Relaxed structures from a DFT study of an adlayer of atomic H on Ni/Si-terminated NiSi(010) (axes b < a < c)

They can include metastable forms and reference structures, such as a clean host or a free molecule. Learned potentials proposed many of the starting structures, and made any amorphous part.

A slab (H12Ni40Si40), relaxed in rev-vdW-DF2 with the first 32 atoms held:
92
Lattice="11.2008 0 0 -5.6004 10.3126 0 0 0 22.5" pbc="T T F"
Ni 1.742 0.04 6
Ni 7.342 0.04 6
Si -0.473 0.931 6
Si 5.128 0.931 6
Ni 1.058 2.618 6
Ni 6.659 2.618 6
Si 3.273 3.509 6
Si 8.873 3.509 6
Ni 1.742 5.196 6
Ni 7.343 5.196 6
Si -0.473 6.087 6
Si 5.128 6.087 6
Ni 1.058 7.774 6
Ni 6.659 7.774 6
Si -2.328 8.666 6
Si 3.273 8.666 6
Si 2.328 1.647 7.682
Si 7.928 1.647 7.682
Ni -1.058 2.538 7.682
Ni 4.542 2.538 7.682
Si 0.473 4.225 7.682
Si 6.073 4.225 7.682
Ni -1.742 5.117 7.682
Ni 3.858 5.117 7.682
Si -3.273 6.803 7.682
Si 2.328 6.803 7.682
Ni -1.058 7.695 7.682
Ni 4.542 7.695 7.682
Si 0.473 9.382 7.682
Si 6.073 9.382 7.682
Ni -1.742 10.273 7.682
Ni 3.858 10.273 7.682
Si -0.491 0.948 9.346
Si 5.11 0.948 9.346
Si 3.268 3.518 9.341
Si 8.868 3.519 9.341
Si -0.491 6.104 9.347
Si 5.109 6.104 9.346
Si -2.332 8.674 9.341
Si 3.268 8.675 9.341
Ni 1.739 0.057 9.38
Ni 7.339 0.057 9.38
Ni 1.064 2.626 9.396
Ni 6.665 2.626 9.396
Ni 1.739 5.213 9.38
Ni 7.339 5.213 9.38
Ni 1.064 7.782 9.395
Ni 6.664 7.782 9.395
Si 0.364 4.254 10.948
Si 5.964 4.254 10.949
Si 0.363 9.41 10.948
Si 5.965 9.41 10.948
Si 2.408 1.672 11.046
Si 8.008 1.672 11.046
Ni -1.065 2.521 11.023
Ni 4.535 2.521 11.024
Si -3.193 6.828 11.046
Si 2.407 6.829 11.046
Ni -1.065 7.677 11.024
Ni 4.536 7.677 11.024
Ni -1.745 5.101 11.073
Ni 3.856 5.102 11.074
Ni -1.745 10.258 11.073
Ni 3.856 10.258 11.073
Ni 1.676 0.036 12.467
Ni 7.276 0.037 12.467
Ni 1.072 2.728 12.471
Ni 6.672 2.727 12.47
Ni 1.676 5.193 12.468
Ni 7.276 5.192 12.468
Ni 1.071 7.885 12.471
Ni 6.672 7.884 12.472
Si -0.414 1.008 12.708
Si 5.186 1.009 12.709
Si 3.256 3.523 12.69
Si 8.856 3.522 12.69
Si -0.414 6.165 12.709
Si 5.186 6.165 12.71
Si -2.344 8.679 12.69
Si 3.256 8.679 12.69
H 1.096 4.075 13.484
H 6.694 4.075 13.484
H -4.507 9.234 13.483
H 1.094 9.233 13.482
H 4.552 0.838 14.062
H 10.153 0.836 14.061
H -1.812 3.353 14.081
H 3.784 3.354 14.083
H -1.051 5.995 14.061
H 4.553 5.995 14.063
H -1.814 8.512 14.082
H 3.786 8.512 14.082

A slab (H12Ni40Si40), relaxed in rev-vdW-DF2 with the first 32 atoms held:
92
Lattice="11.2008 0 0 -5.6004 10.3126 0 0 0 22.5" pbc="T T F"
Ni 1.742 0.04 6
Ni 7.342 0.04 6
Si -0.473 0.931 6
Si 5.128 0.931 6
Ni 1.058 2.618 6
Ni 6.659 2.618 6
Si 3.273 3.509 6
Si 8.873 3.509 6
Ni 1.742 5.196 6
Ni 7.343 5.196 6
Si -0.473 6.087 6
Si 5.128 6.087 6
Ni 1.058 7.774 6
Ni 6.659 7.774 6
Si -2.328 8.666 6
Si 3.273 8.666 6
Si 2.328 1.647 7.682
Si 7.928 1.647 7.682
Ni -1.058 2.538 7.682
Ni 4.542 2.538 7.682
Si 0.473 4.225 7.682
Si 6.073 4.225 7.682
Ni -1.742 5.117 7.682
Ni 3.858 5.117 7.682
Si -3.273 6.803 7.682
Si 2.328 6.803 7.682
Ni -1.058 7.695 7.682
Ni 4.542 7.695 7.682
Si 0.473 9.382 7.682
Si 6.073 9.382 7.682
Ni -1.742 10.273 7.682
Ni 3.858 10.273 7.682
Si 5.13 0.951 9.333
Si 3.262 3.517 9.328
Si 8.882 3.512 9.349
Si 5.107 6.107 9.341
Si -2.333 8.69 9.346
Ni 1.727 0.052 9.393
Ni 7.351 0.054 9.38
Si -0.487 0.927 9.363
Ni 1.056 2.623 9.383
Ni 6.676 2.631 9.396
Ni 1.73 5.214 9.375
Ni 7.345 5.204 9.371
Si -0.494 6.114 9.353
Ni 1.068 7.787 9.404
Ni 6.657 7.789 9.38
Si 3.289 8.676 9.356
Si 0.355 4.247 10.94
Si 0.372 9.414 10.95
Si 2.419 1.681 11.011
Ni -1.065 2.508 11.045
Ni 4.544 2.529 11.011
Si 5.961 4.272 10.951
Ni 3.833 5.087 11.046
Si -3.188 6.819 10.967
Si 2.414 6.831 11.044
Ni -1.721 10.277 11.045
Si 8.011 1.669 11.055
Ni -1.749 5.1 11.081
Ni -1.083 7.691 11.052
Ni 4.559 7.674 11.052
Si 6.007 9.397 11.063
Ni 3.863 10.255 11.084
Ni 7.28 0.035 12.478
Ni 1.723 0.13 12.46
Ni 1.081 2.724 12.464
Ni 6.673 2.753 12.463
Ni 1.669 5.19 12.452
Ni 7.266 5.23 12.525
Ni 6.714 7.735 12.488
Ni 1.078 7.884 12.473
Si -0.393 0.985 12.733
Si 5.194 1.024 12.697
Si 3.253 3.512 12.677
Si 8.852 3.541 12.711
Si 5.103 6.111 12.69
Si -0.416 6.17 12.715
Si -2.394 8.736 12.693
Si 3.265 8.681 12.702
H 6.805 4.037 13.54
H 1.066 4.085 13.461
H 7.303 6.612 13.501
H 1.073 9.238 13.479
H 4.549 0.857 14.045
H 10.163 0.83 14.083
H -1.806 3.354 14.094
H 3.797 3.379 14.068
H -1.029 5.999 14.078
H 4.543 5.963 14.073
H 3.807 8.517 14.092
H -1.788 8.585 14.061

A slab (H12Ni40Si40), relaxed in rev-vdW-DF2 with the first 32 atoms held:
92
Lattice="11.2008 0 0 -5.6004 10.3126 0 0 0 22.5" pbc="T T F"
Ni 1.742 0.04 6
Ni 7.342 0.04 6
Si -0.473 0.931 6
Si 5.128 0.931 6
Ni 1.058 2.618 6
Ni 6.659 2.618 6
Si 3.273 3.509 6
Si 8.873 3.509 6
Ni 1.742 5.196 6
Ni 7.343 5.196 6
Si -0.473 6.087 6
Si 5.128 6.087 6
Ni 1.058 7.774 6
Ni 6.659 7.774 6
Si -2.328 8.666 6
Si 3.273 8.666 6
Si 2.328 1.647 7.682
Si 7.928 1.647 7.682
Ni -1.058 2.538 7.682
Ni 4.542 2.538 7.682
Si 0.473 4.225 7.682
Si 6.073 4.225 7.682
Ni -1.742 5.117 7.682
Ni 3.858 5.117 7.682
Si -3.273 6.803 7.682
Si 2.328 6.803 7.682
Ni -1.058 7.695 7.682
Ni 4.542 7.695 7.682
Si 0.473 9.382 7.682
Si 6.073 9.382 7.682
Ni -1.742 10.273 7.682
Ni 3.858 10.273 7.682
Si 5.128 0.951 9.325
Si 3.281 3.517 9.341
Si -0.473 6.117 9.34
Si -2.338 8.688 9.331
Ni 7.357 0.044 9.369
Ni 1.719 0.054 9.385
Si -0.49 0.937 9.366
Ni 1.057 2.629 9.39
Ni 6.666 2.635 9.377
Si 8.882 3.527 9.353
Ni 1.745 5.212 9.377
Ni 7.33 5.199 9.406
Si 5.11 6.088 9.356
Ni 1.079 7.792 9.406
Ni 6.65 7.786 9.373
Si 3.302 8.668 9.361
Si 0.366 4.251 10.943
Si -3.173 6.835 10.944
Si 2.418 1.684 11.008
Si 8.018 1.659 10.969
Ni 4.56 2.516 11.038
Ni -1.075 7.7 11.038
Si 0.368 9.433 10.951
Si 5.997 9.401 11.05
Ni -1.745 10.266 11.014
Ni -1.082 2.521 11.073
Si 5.994 4.236 11.055
Ni -1.72 5.119 11.054
Ni 3.842 5.083 11.06
Si 2.42 6.828 11.054
Ni 4.56 7.663 11.067
Ni 3.859 10.254 11.087
Ni 1.716 0.131 12.447
Ni 7.27 0.076 12.532
Ni 6.718 2.59 12.486
Ni 1.086 2.726 12.47
Ni 1.674 5.191 12.465
Ni 7.327 5.302 12.473
Ni 6.717 7.757 12.472
Ni 1.081 7.912 12.461
Si -0.396 0.987 12.738
Si 5.106 0.962 12.678
Si 3.26 3.514 12.691
Si 8.81 3.585 12.714
Si 5.143 6.087 12.7
Si -0.408 6.19 12.704
Si -2.397 8.736 12.679
Si 3.26 8.702 12.719
H 7.31 1.472 13.499
H 1.043 4.092 13.458
H 7.299 6.643 13.488
H 1.194 9.199 13.537
H -1.786 8.6 14.046
H 4.546 0.813 14.061
H 10.188 0.822 14.1
H -1.778 3.414 14.076
H 3.818 3.382 14.077
H 4.591 5.945 14.088
H -1.03 6.02 14.062
H 3.813 8.511 14.099

A slab (H12Ni40Si40), relaxed in rev-vdW-DF2 with the first 32 atoms held:
92
Lattice="11.2008 0 0 -5.6004 10.3126 0 0 0 22.5" pbc="T T F"
Ni 1.742 0.04 6
Ni 7.342 0.04 6
Si -0.473 0.931 6
Si 5.128 0.931 6
Ni 1.058 2.618 6
Ni 6.659 2.618 6
Si 3.273 3.509 6
Si 8.873 3.509 6
Ni 1.742 5.196 6
Ni 7.343 5.196 6
Si -0.473 6.087 6
Si 5.128 6.087 6
Ni 1.058 7.774 6
Ni 6.659 7.774 6
Si -2.328 8.666 6
Si 3.273 8.666 6
Si 2.328 1.647 7.682
Si 7.928 1.647 7.682
Ni -1.058 2.538 7.682
Ni 4.542 2.538 7.682
Si 0.473 4.225 7.682
Si 6.073 4.225 7.682
Ni -1.742 5.117 7.682
Ni 3.858 5.117 7.682
Si -3.273 6.803 7.682
Si 2.328 6.803 7.682
Ni -1.058 7.695 7.682
Ni 4.542 7.695 7.682
Si 0.473 9.382 7.682
Si 6.073 9.382 7.682
Ni -1.742 10.273 7.682
Ni 3.858 10.273 7.682
Si 5.118 0.944 9.331
Si 3.279 3.524 9.345
Si 8.881 3.526 9.347
Si -2.343 8.669 9.344
Si 3.279 8.672 9.346
Ni 7.346 0.05 9.367
Ni 1.729 0.051 9.377
Si -0.481 0.933 9.352
Ni 1.064 2.632 9.385
Ni 6.662 2.626 9.374
Ni 1.74 5.218 9.386
Ni 7.338 5.207 9.384
Si -0.491 6.118 9.351
Si 5.112 6.103 9.357
Ni 1.068 7.789 9.405
Ni 6.662 7.783 9.387
Si 0.356 4.254 10.947
Si 2.426 1.681 11.002
Si 8.022 1.668 10.976
Ni -1.058 2.504 11.04
Ni 4.562 2.514 11.038
Si 5.985 4.236 10.972
Ni -1.081 7.698 11.04
Ni 4.535 7.682 11.034
Si 0.369 9.43 10.958
Si 5.985 9.408 11.019
Ni -1.741 10.257 11.034
Ni -1.745 5.113 11.07
Ni 3.859 5.094 11.079
Si -3.213 6.818 11.057
Si 2.411 6.833 11.061
Ni 3.852 10.258 11.073
Ni 1.711 0.126 12.433
Ni 7.265 0.098 12.538
Ni 6.719 2.627 12.526
Ni 1.091 2.721 12.457
Ni 1.671 5.189 12.463
Ni 7.281 5.154 12.491
Ni 6.668 7.84 12.46
Ni 1.073 7.917 12.473
Si -0.391 0.979 12.725
Si 5.109 0.985 12.701
Si 3.26 3.52 12.698
Si 8.889 3.533 12.687
Si 5.184 6.138 12.705
Si -0.413 6.189 12.707
Si -2.417 8.707 12.695
Si 3.255 8.709 12.702
H 6.693 4.016 13.496
H 1.07 4.074 13.462
H 1.173 9.223 13.53
H 7.193 1.458 13.553
H 4.538 0.812 14.075
H 10.178 0.842 14.083
H -1.78 3.376 14.08
H 3.798 3.372 14.091
H -1.048 6.005 14.059
H 4.557 6.004 14.066
H 3.811 8.52 14.081
H -1.801 8.577 14.062

A slab (H16Ni40Si40), relaxed in rev-vdW-DF2 with the first 32 atoms held:
96
Lattice="11.2008 0 0 -5.6004 10.3126 0 0 0 22.5" pbc="T T F"
Ni 1.742 0.04 6
Ni 7.342 0.04 6
Si -0.473 0.931 6
Si 5.128 0.931 6
Ni 1.058 2.618 6
Ni 6.659 2.618 6
Si 3.273 3.509 6
Si 8.873 3.509 6
Ni 1.742 5.196 6
Ni 7.343 5.196 6
Si -0.473 6.087 6
Si 5.128 6.087 6
Ni 1.058 7.774 6
Ni 6.659 7.774 6
Si -2.328 8.666 6
Si 3.273 8.666 6
Si 2.328 1.647 7.682
Si 7.928 1.647 7.682
Ni -1.058 2.538 7.682
Ni 4.542 2.538 7.682
Si 0.473 4.225 7.682
Si 6.073 4.225 7.682
Ni -1.742 5.117 7.682
Ni 3.858 5.117 7.682
Si -3.273 6.803 7.682
Si 2.328 6.803 7.682
Ni -1.058 7.695 7.682
Ni 4.542 7.695 7.682
Si 0.473 9.382 7.682
Si 6.073 9.382 7.682
Ni -1.742 10.273 7.682
Ni 3.858 10.273 7.682
Si -0.484 0.949 9.345
Si 5.116 0.949 9.345
Si 3.284 3.527 9.346
Si 8.885 3.527 9.346
Si -0.484 6.105 9.345
Si 5.116 6.105 9.345
Si -2.316 8.683 9.346
Si 3.284 8.683 9.346
Ni 1.731 0.052 9.387
Ni 7.332 0.052 9.387
Ni 1.07 2.633 9.388
Ni 6.67 2.633 9.388
Ni 1.732 5.209 9.387
Ni 7.332 5.209 9.387
Ni 1.07 7.79 9.388
Ni 6.67 7.79 9.388
Si 2.42 1.685 10.999
Si 8.02 1.685 10.999
Si 0.381 4.261 10.999
Si 5.981 4.261 10.999
Si -3.181 6.841 10.999
Si 2.42 6.841 10.999
Si 0.381 9.418 10.999
Si 5.981 9.418 10.999
Ni -1.043 2.526 11.057
Ni 4.558 2.526 11.057
Ni -1.756 5.108 11.059
Ni 3.845 5.108 11.059
Ni -1.043 7.683 11.057
Ni 4.558 7.683 11.057
Ni -1.756 10.264 11.059
Ni 3.845 10.264 11.06
Ni 1.676 0.084 12.542
Ni 7.276 0.084 12.542
Ni 1.12 2.661 12.54
Ni 6.721 2.661 12.54
Ni 1.676 5.24 12.542
Ni 7.276 5.241 12.542
Ni 1.12 7.817 12.54
Ni 6.721 7.817 12.54
Si -0.47 0.997 12.709
Si 5.13 0.996 12.709
Si 3.266 3.573 12.702
Si 8.866 3.573 12.703
Si -0.47 6.153 12.709
Si 5.13 6.153 12.709
Si -2.334 8.73 12.702
Si 3.266 8.729 12.702
H 1.549 1.448 13.557
H 7.15 1.448 13.557
H 1.235 4.026 13.552
H 6.836 4.026 13.553
H 1.549 6.604 13.557
H 7.15 6.604 13.557
H -4.365 9.182 13.552
H 1.235 9.182 13.552
H 4.558 0.822 14.082
H 10.158 0.823 14.082
H -1.768 3.397 14.078
H 3.832 3.398 14.077
H -1.043 5.978 14.082
H 4.558 5.978 14.082
H -1.768 8.555 14.077
H 3.833 8.554 14.077

A slab (H16Ni40Si40), relaxed in rev-vdW-DF2 with the first 32 atoms held:
96
Lattice="11.2008 0 0 -5.6004 10.3126 0 0 0 22.5" pbc="T T F"
Ni 1.742 0.04 6
Ni 7.342 0.04 6
Si -0.473 0.931 6
Si 5.128 0.931 6
Ni 1.058 2.618 6
Ni 6.659 2.618 6
Si 3.273 3.509 6
Si 8.873 3.509 6
Ni 1.742 5.196 6
Ni 7.343 5.196 6
Si -0.473 6.087 6
Si 5.128 6.087 6
Ni 1.058 7.774 6
Ni 6.659 7.774 6
Si -2.328 8.666 6
Si 3.273 8.666 6
Si 2.328 1.647 7.682
Si 7.928 1.647 7.682
Ni -1.058 2.538 7.682
Ni 4.542 2.538 7.682
Si 0.473 4.225 7.682
Si 6.073 4.225 7.682
Ni -1.742 5.117 7.682
Ni 3.858 5.117 7.682
Si -3.273 6.803 7.682
Si 2.328 6.803 7.682
Ni -1.058 7.695 7.682
Ni 4.542 7.695 7.682
Si 0.473 9.382 7.682
Si 6.073 9.382 7.682
Ni -1.742 10.273 7.682
Ni 3.858 10.273 7.682
Si -0.483 0.946 9.344
Si 5.128 0.937 9.343
Si 8.885 3.531 9.336
Si -0.48 6.1 9.342
Si -2.316 8.676 9.348
Ni 1.729 0.044 9.395
Ni 7.336 0.051 9.419
Ni 1.072 2.626 9.38
Ni 6.66 2.642 9.356
Si 3.299 3.523 9.35
Ni 1.739 5.194 9.373
Ni 7.332 5.216 9.384
Si 5.108 6.125 9.359
Ni 1.069 7.789 9.38
Ni 6.658 7.798 9.402
Si 3.293 8.691 9.369
Si 2.44 1.686 10.98
Si 8.003 1.728 10.956
Si 0.389 4.247 10.987
Si 5.991 4.262 10.997
Si -3.184 6.837 11.002
Si 2.402 6.806 10.96
Si 5.995 9.419 11.038
Ni -1.738 10.259 11.044
Ni -1.038 2.515 11.062
Ni 4.577 2.519 11.059
Ni -1.76 5.092 11.052
Ni 3.857 5.113 11.062
Ni -1.045 7.665 11.052
Ni 4.52 7.717 11.133
Si 0.399 9.393 11.053
Ni 3.866 10.293 11.083
Ni 1.749 0.082 12.537
Ni 7.291 0.157 12.516
Ni 1.186 2.692 12.546
Ni 6.724 2.678 12.55
Ni 1.682 5.211 12.541
Ni 7.281 5.242 12.55
Ni 1.088 7.726 12.487
Ni 6.748 7.815 12.571
H 8.874 0.033 12.738
Si -0.332 1.039 12.712
Si 5.143 0.981 12.708
Si 3.319 3.583 12.713
Si 8.867 3.568 12.706
Si -0.489 6.089 12.694
Si 5.144 6.148 12.721
Si -2.292 8.721 12.707
Si 3.134 8.604 12.791
H 1.616 6.591 13.533
H 1.604 1.461 13.558
H 7.149 1.457 13.572
H 1.225 4.032 13.579
H 6.842 4.037 13.568
H 7.206 6.599 13.574
H -4.268 9.196 13.568
H 4.576 0.8 14.082
H 10.283 0.788 14.067
H -1.754 3.374 14.073
H 3.891 3.422 14.088
H -1.037 5.954 14.082
H 4.581 5.975 14.099
H -1.699 8.553 14.073
H 3.782 8.55 14.141

A slab (H16Ni40Si40), relaxed in rev-vdW-DF2 with the first 32 atoms held:
96
Lattice="11.2008 0 0 -5.6004 10.3126 0 0 0 22.5" pbc="T T F"
Ni 1.742 0.04 6
Ni 7.342 0.04 6
Si -0.473 0.931 6
Si 5.128 0.931 6
Ni 1.058 2.618 6
Ni 6.659 2.618 6
Si 3.273 3.509 6
Si 8.873 3.509 6
Ni 1.742 5.196 6
Ni 7.343 5.196 6
Si -0.473 6.087 6
Si 5.128 6.087 6
Ni 1.058 7.774 6
Ni 6.659 7.774 6
Si -2.328 8.666 6
Si 3.273 8.666 6
Si 2.328 1.647 7.682
Si 7.928 1.647 7.682
Ni -1.058 2.538 7.682
Ni 4.542 2.538 7.682
Si 0.473 4.225 7.682
Si 6.073 4.225 7.682
Ni -1.742 5.117 7.682
Ni 3.858 5.117 7.682
Si -3.273 6.803 7.682
Si 2.328 6.803 7.682
Ni -1.058 7.695 7.682
Ni 4.542 7.695 7.682
Si 0.473 9.382 7.682
Si 6.073 9.382 7.682
Ni -1.742 10.273 7.682
Ni 3.858 10.273 7.682
Si 5.123 0.952 9.332
Si 3.285 3.526 9.343
Si -0.482 6.104 9.349
Si -2.332 8.679 9.338
Ni 1.715 0.047 9.393
Ni 7.351 0.058 9.372
Si -0.507 0.94 9.36
Ni 1.061 2.619 9.382
Ni 6.667 2.643 9.368
Si 8.892 3.533 9.351
Ni 1.732 5.202 9.377
Ni 7.341 5.213 9.391
Si 5.113 6.115 9.353
Ni 1.075 7.788 9.4
Ni 6.659 7.792 9.4
Si 3.293 8.679 9.364
Si 2.435 1.685 10.977
Si 7.992 1.704 10.98
Ni 4.577 2.525 11.042
Si 0.384 4.236 10.977
Si 5.999 4.26 11.006
Si -3.182 6.834 11.007
Si 2.388 6.808 11.026
Ni -1.057 7.686 11.03
Si 0.374 9.439 10.951
Si 5.985 9.42 11.033
Ni -1.749 10.262 11.044
Ni -1.048 2.505 11.073
Ni -1.736 5.106 11.083
Ni 3.858 5.112 11.054
Ni 4.54 7.701 11.106
Ni 3.832 10.262 11.123
Ni 1.733 0.077 12.539
Ni 1.17 2.674 12.537
Ni 1.686 5.176 12.489
Ni 1.058 7.89 12.457
Ni 7.223 0.082 12.589
Ni 6.721 2.658 12.559
Ni 7.287 5.238 12.562
Ni 6.737 7.812 12.563
Si -0.354 1.033 12.729
Si 5.103 1.008 12.706
Si 3.311 3.558 12.687
Si 8.871 3.568 12.719
Si 5.147 6.135 12.711
Si -0.403 6.158 12.714
Si -2.308 8.713 12.697
Si 3.19 8.528 12.786
H 3.241 10.273 12.757
H 1.123 4.047 13.528
H 1.562 1.45 13.564
H 7.161 1.443 13.585
H 6.866 4.021 13.58
H 7.193 6.607 13.572
H -4.297 9.189 13.566
H 1.155 9.156 13.565
H 4.525 0.831 14.076
H 10.258 0.788 14.085
H -1.756 3.366 14.088
H 3.867 3.417 14.072
H -1.041 6.01 14.068
H 4.559 5.97 14.081
H -1.737 8.536 14.069
H 3.748 8.491 14.171

A slab (H16Ni40Si40), relaxed in rev-vdW-DF2 with the first 32 atoms held:
96
Lattice="11.2008 0 0 -5.6004 10.3126 0 0 0 22.5" pbc="T T F"
Ni 1.742 0.04 6
Ni 7.342 0.04 6
Si -0.473 0.931 6
Si 5.128 0.931 6
Ni 1.058 2.618 6
Ni 6.659 2.618 6
Si 3.273 3.509 6
Si 8.873 3.509 6
Ni 1.742 5.196 6
Ni 7.343 5.196 6
Si -0.473 6.087 6
Si 5.128 6.087 6
Ni 1.058 7.774 6
Ni 6.659 7.774 6
Si -2.328 8.666 6
Si 3.273 8.666 6
Si 2.328 1.647 7.682
Si 7.928 1.647 7.682
Ni -1.058 2.538 7.682
Ni 4.542 2.538 7.682
Si 0.473 4.225 7.682
Si 6.073 4.225 7.682
Ni -1.742 5.117 7.682
Ni 3.858 5.117 7.682
Si -3.273 6.803 7.682
Si 2.328 6.803 7.682
Ni -1.058 7.695 7.682
Ni 4.542 7.695 7.682
Si 0.473 9.382 7.682
Si 6.073 9.382 7.682
Ni -1.742 10.273 7.682
Ni 3.858 10.273 7.682
Si 5.108 0.948 9.347
Si -0.48 0.952 9.349
Si 8.875 3.52 9.336
Si -0.483 6.109 9.336
Si -2.327 8.678 9.341
Ni 7.341 0.05 9.389
Ni 1.738 0.059 9.372
Ni 1.076 2.637 9.414
Ni 6.664 2.622 9.376
Si 3.28 3.526 9.354
Ni 1.741 5.22 9.385
Ni 7.33 5.202 9.367
Si 5.097 6.105 9.365
Ni 1.081 7.791 9.396
Ni 6.653 7.779 9.383
Si 3.305 8.688 9.362
Si 8.012 1.675 11.002
Ni -1.061 2.525 11.039
Si 6.003 4.241 10.976
Si 0.358 4.285 10.967
Ni -1.77 5.1 11.05
Si -3.201 6.821 10.98
Si 2.418 6.854 11.027
Ni -1.055 7.673 11.043
Si 0.369 9.422 10.985
Si 6.015 9.414 10.965
Ni -1.764 10.259 11.049
Si 2.395 1.667 11.075
Ni 4.547 2.538 11.053
Ni 3.85 5.116 11.11
Ni 4.563 7.688 11.117
Ni 3.869 10.262 11.092
Ni 1.698 0 12.504
Ni 1.066 2.764 12.478
Ni 1.648 5.257 12.546
Ni 1.067 7.822 12.534
Ni 7.221 0.12 12.554
Ni 6.72 2.655 12.556
Ni 7.29 5.214 12.558
Ni 6.766 7.771 12.606
Si -0.379 1.008 12.715
Si 5.086 1.015 12.707
Si 3.224 3.542 12.711
Si 8.877 3.547 12.701
Si -0.499 6.147 12.71
Si -2.294 8.699 12.694
Si 3.154 8.787 12.728
Si 5.172 5.966 12.781
H 5.15 7.707 12.759
H 7.182 1.467 13.58
H 6.878 4.013 13.584
H 1.196 4.057 13.557
H 1.482 6.621 13.564
H 7.274 6.554 13.595
H -4.435 9.168 13.555
H 1.209 9.196 13.56
H 4.489 0.849 14.072
H 10.171 0.842 14.061
H -1.754 3.374 14.073
H 3.787 3.38 14.091
H -1.082 5.969 14.077
H 3.73 8.522 14.085
H -1.739 8.557 14.079
H 4.607 5.931 14.163

A slab (H20Ni40Si40), relaxed in rev-vdW-DF2 with the first 32 atoms held:
100
Lattice="11.2008 0 0 -5.6004 10.3126 0 0 0 22.5" pbc="T T F"
Ni 1.742 0.04 6
Ni 7.342 0.04 6
Si -0.473 0.931 6
Si 5.128 0.931 6
Ni 1.058 2.618 6
Ni 6.659 2.618 6
Si 3.273 3.509 6
Si 8.873 3.509 6
Ni 1.742 5.196 6
Ni 7.343 5.196 6
Si -0.473 6.087 6
Si 5.128 6.087 6
Ni 1.058 7.774 6
Ni 6.659 7.774 6
Si -2.328 8.666 6
Si 3.273 8.666 6
Si 2.328 1.647 7.682
Si 7.928 1.647 7.682
Ni -1.058 2.538 7.682
Ni 4.542 2.538 7.682
Si 0.473 4.225 7.682
Si 6.073 4.225 7.682
Ni -1.742 5.117 7.682
Ni 3.858 5.117 7.682
Si -3.273 6.803 7.682
Si 2.328 6.803 7.682
Ni -1.058 7.695 7.682
Ni 4.542 7.695 7.682
Si 0.473 9.382 7.682
Si 6.073 9.382 7.682
Ni -1.742 10.273 7.682
Ni 3.858 10.273 7.682
Ni 1.755 0.056 9.342
Si -0.467 0.949 9.335
Si 5.122 0.933 9.335
Si 3.264 3.526 9.341
Si -2.325 8.67 9.337
Si 3.286 8.673 9.344
Ni 7.341 0.04 9.351
Ni 1.056 2.64 9.411
Ni 6.664 2.615 9.378
Si 8.884 3.517 9.358
Ni 1.722 5.213 9.403
Ni 7.346 5.202 9.371
Si -0.499 6.107 9.359
Si 5.114 6.111 9.351
Ni 1.07 7.789 9.412
Ni 6.658 7.796 9.384
Si 2.385 1.638 11.023
Si 7.966 1.607 11.006
Ni 4.541 2.522 11.015
Si 6.006 4.239 10.96
Si 0.377 4.265 11.033
Si -3.223 6.842 10.979
Si 2.434 6.856 11.016
Si -5.13 9.449 11.01
Si 0.407 9.448 11.023
Ni -1.775 10.239 11.042
Ni 3.867 10.244 11.039
Ni -1.066 2.524 11.077
Ni -1.77 5.11 11.116
Ni 3.858 5.117 11.079
Ni -1.067 7.689 11.063
Ni 4.571 7.711 11.067
Ni 1.106 2.657 12.543
Ni 6.678 2.651 12.529
Ni 1.125 7.851 12.527
Ni 1.708 5.233 12.557
Ni 7.227 5.2 12.627
Ni 6.734 7.773 12.6
Si -0.473 0.979 12.694
Si 5.046 1.034 12.694
Si 8.809 3.369 12.745
Si 3.253 3.53 12.675
H -2.354 5.113 12.741
Si -0.373 6.204 12.73
H 5.127 7.706 12.701
Ni 1.646 0.036 12.768
Ni 7.144 0.089 12.795
Si 5.121 5.983 12.763
Si -2.344 8.743 12.772
Si 3.177 8.87 12.799
H 0.796 9.133 13.546
H 1.446 1.422 13.63
H 1.23 4.022 13.568
H 6.714 3.965 13.602
H 1.469 6.631 13.572
H 7.196 6.557 13.627
H -4.646 9.123 13.599
H 6.922 1.465 13.663
H -2.907 10.218 13.856
H 2.619 10.275 13.879
H 4.42 0.912 14.046
H 3.847 3.385 14.044
H 10.112 0.829 14.053
H 9.375 3.328 14.127
H -0.983 5.957 14.076
H 4.544 5.968 14.14
H -1.699 8.393 14.074
H 3.879 8.483 14.061
